Relaxed structures from a DFT study of Ni(CH2CHCH2) adsorbed on Ni/Si-terminated NiSi(111) precovered with 13.0 Si per nm²

They can include metastable forms and reference structures, such as a clean host or a free molecule. Learned potentials proposed many of the starting structures, and made any amorphous part.

A slab (C3H5Ni43Si63), relaxed in rev-vdW-DF2 with the first 51 atoms held:
114
Lattice="12.2077 0 0 -3.6401 9.4845 0 0 0 27.5" pbc="T T F"
Si 10.925 0.632 6
Si 5.643 3.794 6
Si 0.36 6.955 6
Ni 10.224 2.833 6.214
Ni 4.942 5.995 6.214
Ni -0.341 9.156 6.214
Si 5.426 0.475 6.349
Si 0.144 3.637 6.349
Si 7.069 6.798 6.349
Si 1.746 1.488 6.425
Si 8.671 4.65 6.425
Si 3.389 7.811 6.425
Ni 3.874 2.291 6.56
Ni -1.409 5.453 6.56
Ni 5.516 8.614 6.56
Si 8.455 1.331 6.774
Si 3.172 4.492 6.774
Si -2.11 7.654 6.774
Ni 6.365 2.25 7.511
Ni 1.083 5.412 7.511
Ni 8.008 8.573 7.511
Ni -0.119 1.743 7.78
Ni 6.806 4.905 7.78
Ni 1.523 8.066 7.78
Si 9.998 2.662 8.517
Si 4.716 5.824 8.517
Si -0.567 8.985 8.517
Ni 2.372 1.702 8.731
Ni 9.297 4.863 8.731
Ni 4.015 8.025 8.731
Si 6.102 0.357 8.942
Si 4.499 2.505 8.866
Si 0.82 3.518 8.942
Si -0.783 5.667 8.866
Si 7.745 6.68 8.942
Si 6.142 8.828 8.866
Ni 8.229 1.16 9.077
Ni 2.947 4.321 9.077
Ni -2.336 7.483 9.077
Si 0.603 0.2 9.291
Si 7.528 3.361 9.291
Si 2.246 6.522 9.291
Ni 10.721 1.119 10.028
Ni 5.438 4.28 10.028
Ni 0.156 7.441 10.028
Ni 4.236 0.612 10.296
Ni -1.046 3.773 10.296
Ni 5.879 6.934 10.296
Si 2.147 1.531 11.033
Si 9.072 4.692 11.033
Si 3.789 7.854 11.033
Ni 1.422 3.734 11.247
Ni 6.695 0.571 11.265
Ni 8.322 6.889 11.285
Si 8.846 1.361 11.367
Si 3.568 4.514 11.362
Si -1.737 7.658 11.354
Si 5.185 2.388 11.456
Si -0.101 5.539 11.533
Si 6.808 8.707 11.5
Ni 0.367 0.011 11.641
Ni 7.301 3.157 11.62
Ni 2.018 6.337 11.611
Si -0.343 2.217 11.752
Si 6.592 5.386 11.802
Si 1.332 8.555 11.79
Ni -0.802 9.44 12.508
Ni 9.779 3.16 12.602
Ni 4.465 6.28 12.56
Ni 3.314 2.593 12.717
Ni -1.983 5.772 12.833
Ni 4.914 8.949 12.809
Si 1.242 3.342 13.55
Si 6.52 0.263 13.676
Si 8.193 6.571 13.68
Si 9.498 1.195 13.884
Ni 5.674 2.504 13.913
Si 7.885 3.36 13.889
Si -1.125 7.561 13.885
Ni 7.405 8.837 13.946
Ni -0.547 1.919 14
Si 4.114 4.356 13.954
Ni 0.477 5.713 13.978
Si 2.663 6.644 13.955
Ni 1.034 8.332 14.04
Si 1.125 0.282 14.055
Ni 6.339 5.086 14.057
Si 3.799 1.053 14.339
Si 5.525 7.364 14.356
Si -1.314 4.214 14.459
Si 2.081 4.643 15.42
Si 7.993 7.841 15.948
Si 10.889 0.782 16.049
Si 6.324 1.591 15.956
Si 8.681 1.901 16.021
Si 0.493 2.559 15.973
Si 7.581 5.468 15.953
Si 0.216 7.115 16.03
Si 2.135 8.684 16.048
Si 5.612 3.984 16.079
Si 3.891 7.064 16.079
Si -1.883 8.312 16.106
Si 2.384 1.095 16.279
Si 9.452 4.1 16.419
Ni -0.016 4.818 16.429
Si 3.697 4.939 17.215
C 10.022 4.267 18.269
C -0.996 5.163 18.337
H -1.193 6.24 18.362
C 0.293 4.709 18.537
H 10.266 3.253 18.625
H 1.106 5.411 18.734
H 0.484 3.668 18.805
H 9.171 4.653 18.853

A slab (C3H5Ni43Si63), relaxed in rev-vdW-DF2 with the first 51 atoms held:
114
Lattice="12.2077 0 0 -3.6401 9.4845 0 0 0 27.5" pbc="T T F"
Si 10.925 0.632 6
Si 5.643 3.794 6
Si 0.36 6.955 6
Ni 10.224 2.833 6.214
Ni 4.942 5.995 6.214
Ni -0.341 9.156 6.214
Si 5.426 0.475 6.349
Si 0.144 3.637 6.349
Si 7.069 6.798 6.349
Si 1.746 1.488 6.425
Si 8.671 4.65 6.425
Si 3.389 7.811 6.425
Ni 3.874 2.291 6.56
Ni -1.409 5.453 6.56
Ni 5.516 8.614 6.56
Si 8.455 1.331 6.774
Si 3.172 4.492 6.774
Si -2.11 7.654 6.774
Ni 6.365 2.25 7.511
Ni 1.083 5.412 7.511
Ni 8.008 8.573 7.511
Ni -0.119 1.743 7.78
Ni 6.806 4.905 7.78
Ni 1.523 8.066 7.78
Si 9.998 2.662 8.517
Si 4.716 5.824 8.517
Si -0.567 8.985 8.517
Ni 2.372 1.702 8.731
Ni 9.297 4.863 8.731
Ni 4.015 8.025 8.731
Si 6.102 0.357 8.942
Si 4.499 2.505 8.866
Si 0.82 3.518 8.942
Si -0.783 5.667 8.866
Si 7.745 6.68 8.942
Si 6.142 8.828 8.866
Ni 8.229 1.16 9.077
Ni 2.947 4.321 9.077
Ni -2.336 7.483 9.077
Si 0.603 0.2 9.291
Si 7.528 3.361 9.291
Si 2.246 6.522 9.291
Ni 10.721 1.119 10.028
Ni 5.438 4.28 10.028
Ni 0.156 7.441 10.028
Ni 4.236 0.612 10.296
Ni -1.046 3.773 10.296
Ni 5.879 6.934 10.296
Si 2.147 1.531 11.033
Si 9.072 4.692 11.033
Si 3.789 7.854 11.033
Ni 6.695 0.583 11.274
Si 8.844 1.349 11.344
Ni 1.407 3.724 11.276
Si 3.554 4.506 11.346
Ni 8.328 6.89 11.28
Si -1.728 7.655 11.362
Si 5.198 2.388 11.48
Si -0.115 5.55 11.483
Si 6.809 8.709 11.481
Ni -3.269 9.469 11.61
Ni 7.308 3.19 11.666
Ni 2.01 6.339 11.651
Si -0.321 2.208 11.797
Si 6.611 5.399 11.803
Si 1.333 8.554 11.76
Ni 9.815 3.115 12.495
Ni 4.48 6.268 12.523
Ni -0.789 9.448 12.534
Ni 3.329 2.592 12.763
Ni -1.99 5.764 12.832
Ni 4.918 8.923 12.762
Si 1.338 3.461 13.643
Si 6.552 0.247 13.675
Si 8.174 6.555 13.706
Si 1.003 0.175 13.914
Si 9.383 1.204 13.877
Si 4.178 4.337 13.891
Ni 0.516 5.673 13.908
Si -1.07 7.519 13.87
Ni 7.336 8.806 13.906
Ni -0.592 1.903 14.047
Ni 5.757 2.492 13.985
Si 7.999 3.247 13.995
Ni 1.097 8.226 13.987
Ni 6.342 5.085 14.057
Si 2.768 6.57 14.053
Si -1.314 4.157 14.332
Si 5.478 7.336 14.324
Si 3.881 1.003 14.353
Si 1.053 2.17 15.669
Si 10.739 0.758 15.952
Si 6.459 1.461 15.956
Si 9.124 3.966 16.002
Si 0.877 4.644 15.96
Si 7.434 5.608 16.026
Si 0.276 7.087 16.029
Si 8.033 7.959 15.951
Si -1.82 8.37 16.027
Si 2.219 8.623 15.95
Si 5.562 3.89 16.073
Si 3.32 4.945 16.073
Si 4.081 7.188 16.277
Ni -0.9 3.106 16.455
Si 2.882 0.974 16.576
Si 8.728 1.773 16.778
C 10.659 2.264 18.637
C -1.046 3.55 18.567
C 9.215 1.894 18.659
H 10.496 4.411 18.678
H 11.373 1.444 18.763
H 0.002 3.728 18.808
H 8.587 2.669 19.125
H 9.05 0.935 19.169

A slab (C3H5Ni43Si63), relaxed in rev-vdW-DF2 with the first 51 atoms held:
114
Lattice="12.2077 0 0 -3.6401 9.4845 0 0 0 27.5" pbc="T T F"
Si 10.925 0.632 6
Si 5.643 3.794 6
Si 0.36 6.955 6
Ni 10.224 2.833 6.214
Ni 4.942 5.995 6.214
Ni -0.341 9.156 6.214
Si 5.426 0.475 6.349
Si 0.144 3.637 6.349
Si 7.069 6.798 6.349
Si 1.746 1.488 6.425
Si 8.671 4.65 6.425
Si 3.389 7.811 6.425
Ni 3.874 2.291 6.56
Ni -1.409 5.453 6.56
Ni 5.516 8.614 6.56
Si 8.455 1.331 6.774
Si 3.172 4.492 6.774
Si -2.11 7.654 6.774
Ni 6.365 2.25 7.511
Ni 1.083 5.412 7.511
Ni 8.008 8.573 7.511
Ni -0.119 1.743 7.78
Ni 6.806 4.905 7.78
Ni 1.523 8.066 7.78
Si 9.998 2.662 8.517
Si 4.716 5.824 8.517
Si -0.567 8.985 8.517
Ni 2.372 1.702 8.731
Ni 9.297 4.863 8.731
Ni 4.015 8.025 8.731
Si 6.102 0.357 8.942
Si 4.499 2.505 8.866
Si 0.82 3.518 8.942
Si -0.783 5.667 8.866
Si 7.745 6.68 8.942
Si 6.142 8.828 8.866
Ni 8.229 1.16 9.077
Ni 2.947 4.321 9.077
Ni -2.336 7.483 9.077
Si 0.603 0.2 9.291
Si 7.528 3.361 9.291
Si 2.246 6.522 9.291
Ni 10.721 1.119 10.028
Ni 5.438 4.28 10.028
Ni 0.156 7.441 10.028
Ni 4.236 0.612 10.296
Ni -1.046 3.773 10.296
Ni 5.879 6.934 10.296
Si 2.147 1.531 11.033
Si 9.072 4.692 11.033
Si 3.789 7.854 11.033
Ni 6.685 0.565 11.269
Ni 1.413 3.744 11.277
Ni 8.339 6.894 11.254
Si 8.84 1.345 11.356
Si 3.562 4.517 11.362
Si -1.729 7.669 11.355
Si 5.16 2.384 11.48
Si -0.107 5.551 11.484
Si 6.825 8.711 11.472
Ni 0.378 0.019 11.645
Ni 7.291 3.148 11.606
Ni 2.016 6.331 11.649
Si -0.303 2.232 11.772
Si 6.622 5.385 11.783
Si 1.319 8.547 11.775
Ni 9.785 3.132 12.541
Ni 4.527 6.295 12.54
Ni -0.81 9.426 12.543
Ni 3.293 2.611 12.796
Ni -1.982 5.764 12.798
Ni 4.951 8.938 12.796
Si 8.204 6.576 13.612
Si 6.552 0.231 13.659
Si 1.284 3.404 13.677
Si 9.518 1.189 13.872
Ni 5.748 2.481 13.949
Si 7.941 3.377 13.864
Si 4.232 4.349 13.87
Ni 0.492 5.656 13.935
Si -1.109 7.494 13.93
Ni 7.466 8.822 13.869
Ni -0.54 1.92 14.016
Si 2.735 6.549 13.975
Ni 1.087 8.214 14.01
Si 1.117 0.17 14.118
Ni 6.398 5.093 14.054
Si 3.869 0.99 14.323
Si -1.371 4.181 14.349
Si 5.524 7.372 14.375
Si 6.342 1.423 15.947
Si 0.682 2.329 15.932
Si 1.173 4.688 15.931
Si 2.382 8.534 15.895
Si 8.68 1.854 16.02
Si 3.51 5.121 16.041
Si 7.501 5.322 16.022
Si 7.592 8 15.956
Si 10.894 0.907 16.095
Si 5.58 3.824 16.075
Si 0.392 7.077 16.059
Si -1.845 8.043 16.191
Si 2.474 0.831 16.257
Si 9.493 4.05 16.333
Si 4.351 7.316 16.501
Ni 8.854 6.738 17.163
C 10.108 4.341 18.142
H -1.045 4.66 18.115
H 10.052 3.391 18.699
C 9.237 5.408 18.748
C -2.496 6.686 19.027
H -1.426 6.902 18.969
H 8.263 5.096 19.138
H 9.112 7.376 19.626

A slab (C3H5Ni43Si63), relaxed in rev-vdW-DF2 with the first 51 atoms held:
114
Lattice="12.2077 0 0 -3.6401 9.4845 0 0 0 27.5" pbc="T T F"
Si 10.925 0.632 6
Si 5.643 3.794 6
Si 0.36 6.955 6
Ni 10.224 2.833 6.214
Ni 4.942 5.995 6.214
Ni -0.341 9.156 6.214
Si 5.426 0.475 6.349
Si 0.144 3.637 6.349
Si 7.069 6.798 6.349
Si 1.746 1.488 6.425
Si 8.671 4.65 6.425
Si 3.389 7.811 6.425
Ni 3.874 2.291 6.56
Ni -1.409 5.453 6.56
Ni 5.516 8.614 6.56
Si 8.455 1.331 6.774
Si 3.172 4.492 6.774
Si -2.11 7.654 6.774
Ni 6.365 2.25 7.511
Ni 1.083 5.412 7.511
Ni 8.008 8.573 7.511
Ni -0.119 1.743 7.78
Ni 6.806 4.905 7.78
Ni 1.523 8.066 7.78
Si 9.998 2.662 8.517
Si 4.716 5.824 8.517
Si -0.567 8.985 8.517
Ni 2.372 1.702 8.731
Ni 9.297 4.863 8.731
Ni 4.015 8.025 8.731
Si 6.102 0.357 8.942
Si 4.499 2.505 8.866
Si 0.82 3.518 8.942
Si -0.783 5.667 8.866
Si 7.745 6.68 8.942
Si 6.142 8.828 8.866
Ni 8.229 1.16 9.077
Ni 2.947 4.321 9.077
Ni -2.336 7.483 9.077
Si 0.603 0.2 9.291
Si 7.528 3.361 9.291
Si 2.246 6.522 9.291
Ni 10.721 1.119 10.028
Ni 5.438 4.28 10.028
Ni 0.156 7.441 10.028
Ni 4.236 0.612 10.296
Ni -1.046 3.773 10.296
Ni 5.879 6.934 10.296
Si 2.147 1.531 11.033
Si 9.072 4.692 11.033
Si 3.789 7.854 11.033
Ni 6.695 0.573 11.28
Ni 1.411 3.741 11.289
Si 3.558 4.502 11.344
Ni 8.326 6.901 11.287
Si -1.734 7.666 11.349
Si 8.839 1.336 11.358
Si 5.186 2.388 11.488
Si -0.101 5.547 11.488
Si 6.821 8.71 11.496
Ni 7.31 3.164 11.625
Ni 0.383 0.012 11.674
Ni 2.015 6.345 11.656
Si -0.312 2.224 11.775
Si 6.61 5.375 11.765
Si 1.333 8.551 11.772
Ni 9.783 3.113 12.531
Ni 4.519 6.279 12.479
Ni -0.778 9.432 12.528
Ni 3.307 2.595 12.786
Ni -1.985 5.75 12.785
Ni 4.936 8.919 12.802
Si 6.563 0.161 13.685
Si 1.288 3.357 13.669
Si 8.194 6.538 13.672
Si 9.493 1.182 13.881
Ni 5.774 2.527 13.876
Si 4.107 4.398 13.884
Si -1.09 7.494 13.872
Ni -0.532 1.878 14.025
Si 8.037 3.434 14.015
Ni 6.321 5.08 13.991
Ni 0.485 5.634 13.954
Si 2.726 6.469 13.999
Ni 1.075 8.229 14.011
Ni 7.397 8.801 13.964
Si 1.152 0.241 14.052
Si 3.933 1.011 14.335
Si -1.393 4.158 14.332
Si 5.491 7.322 14.355
Si 6.62 1.459 15.743
Si 5.53 3.849 15.916
Si 1.308 4.586 15.858
Si 7.518 5.342 15.925
Si 7.989 7.703 15.931
Si 0.527 2.312 16.029
Si 0.296 6.946 16.023
Si 10.908 0.64 16.055
Si 8.863 1.899 16.101
Si 3.82 7.178 16.083
Si -1.871 8.064 16.088
Si 1.963 8.751 16.095
Si 2.375 0.854 16.264
Si 9.532 4.141 16.373
Ni 4.534 1.581 16.619
Si 3.526 4.892 16.709
C 3.624 4.216 18.532
C 3.694 2.729 18.578
C 4.851 1.98 18.684
H 2.736 2.211 18.676
H 5.814 2.477 18.834
H 4.792 0.937 19.002
H 4.529 4.674 18.964
H 2.743 4.578 19.084

A slab (C3H5Ni43Si63), relaxed in rev-vdW-DF2 with the first 51 atoms held:
114
Lattice="12.2077 0 0 -3.6401 9.4845 0 0 0 27.5" pbc="T T F"
Si 10.925 0.632 6
Si 5.643 3.794 6
Si 0.36 6.955 6
Ni 10.224 2.833 6.214
Ni 4.942 5.995 6.214
Ni -0.341 9.156 6.214
Si 5.426 0.475 6.349
Si 0.144 3.637 6.349
Si 7.069 6.798 6.349
Si 1.746 1.488 6.425
Si 8.671 4.65 6.425
Si 3.389 7.811 6.425
Ni 3.874 2.291 6.56
Ni -1.409 5.453 6.56
Ni 5.516 8.614 6.56
Si 8.455 1.331 6.774
Si 3.172 4.492 6.774
Si -2.11 7.654 6.774
Ni 6.365 2.25 7.511
Ni 1.083 5.412 7.511
Ni 8.008 8.573 7.511
Ni -0.119 1.743 7.78
Ni 6.806 4.905 7.78
Ni 1.523 8.066 7.78
Si 9.998 2.662 8.517
Si 4.716 5.824 8.517
Si -0.567 8.985 8.517
Ni 2.372 1.702 8.731
Ni 9.297 4.863 8.731
Ni 4.015 8.025 8.731
Si 6.102 0.357 8.942
Si 4.499 2.505 8.866
Si 0.82 3.518 8.942
Si -0.783 5.667 8.866
Si 7.745 6.68 8.942
Si 6.142 8.828 8.866
Ni 8.229 1.16 9.077
Ni 2.947 4.321 9.077
Ni -2.336 7.483 9.077
Si 0.603 0.2 9.291
Si 7.528 3.361 9.291
Si 2.246 6.522 9.291
Ni 10.721 1.119 10.028
Ni 5.438 4.28 10.028
Ni 0.156 7.441 10.028
Ni 4.236 0.612 10.296
Ni -1.046 3.773 10.296
Ni 5.879 6.934 10.296
Si 2.147 1.531 11.033
Si 9.072 4.692 11.033
Si 3.789 7.854 11.033
Ni 1.42 3.731 11.242
Ni 6.689 0.578 11.28
Ni 8.328 6.884 11.267
Si -1.725 7.683 11.348
Si 8.836 1.341 11.356
Si 3.553 4.51 11.356
Si 5.168 2.389 11.481
Si -0.098 5.549 11.494
Si 6.803 8.704 11.485
Ni 7.292 3.168 11.639
Ni -3.276 9.48 11.616
Ni 2.013 6.347 11.653
Si -0.295 2.23 11.762
Si 6.593 5.389 11.791
Si 1.332 8.555 11.784
Ni 9.798 3.12 12.517
Ni -0.783 9.465 12.544
Ni 4.453 6.256 12.551
Ni 3.296 2.618 12.791
Ni -1.983 5.804 12.782
Ni 4.93 8.928 12.801
Si 1.276 3.485 13.615
Si 6.568 0.249 13.685
Si 8.189 6.575 13.66
Si 1.016 0.189 13.886
Si 9.518 1.18 13.866
Ni 5.764 2.495 13.915
Si 7.984 3.348 13.933
Si -1.058 7.533 13.879
Ni 7.375 8.799 13.943
Ni -0.526 1.921 14.006
Si 4.167 4.328 13.976
Ni 6.386 5.05 14.036
Ni 0.485 5.68 13.979
Ni 1.096 8.271 14.032
Si 2.711 6.439 14.125
Si -1.391 4.192 14.286
Si 5.501 7.299 14.328
Si 3.903 1.042 14.351
Si 6.508 1.577 15.919
Si 0.59 2.163 15.938
Si 7.755 5.388 15.885
Si 8.852 2.057 16.043
Si 7.999 7.775 15.953
Si -1.89 8.304 16.041
Si 2.312 8.691 15.957
Si 10.866 0.674 16.058
Si 5.697 3.947 16.081
Si 0.284 7.261 16.078
Si 0.178 4.843 16.194
Si 4.018 7.075 16.188
Si 3.392 4.766 16.27
Si 2.608 1.003 16.367
Si 9.792 4.239 16.508
Ni 1.696 3.596 17.173
H 4.419 1.51 18.012
C 3.332 1.383 18.124
C 2.701 2.615 18.728
H 3.17 0.495 18.762
H 0.691 1.818 18.887
C 1.336 2.694 18.997
H 3.379 3.345 19.181
H 0.948 3.488 19.641
